Relaxed crystal structures

Sc2BeSi3 (Fmmm), relaxed in r2SCAN:
{"group": "Fmmm", "cell": {"a": 7.374, "b": 7.676, "c": 13.27}, "sites": [["Sc", "8f", 0.25, 0.25, 0.25], ["Sc", "8g", 0.246, 0, 0], ["Be", "8i", 0, 0, 0.3334], ["Si", "8i", 0, 0, 0.1722], ["Si", "16m", 0, 0.239, 0.4138]]}

Sc2BeSi3 (P6/mmm), relaxed in r2SCAN:
{"group": "P6/mmm", "cell": {"a": 7.662, "c": 3.701}, "sites": [["Sc", "1a", 0, 0, 0], ["Sc", "3f", 0.5, 0, 0], ["Be", "2d", "1/3", "2/3", 0.5], ["Si", "6m", 0.1725, 0.345, 0.5]]}

Sc3PtAl3Si2 (P-62m), relaxed in r2SCAN:
{"group": "P-62m", "cell": {"a": 6.62, "c": 4.053}, "sites": [["Sc", "3f", 0.4195, 0, 0], ["Pt", "1a", 0, 0, 0], ["Al", "3g", 0.7575, 0, 0.5], ["Si", "2d", "1/3", "2/3", 0.5]]}
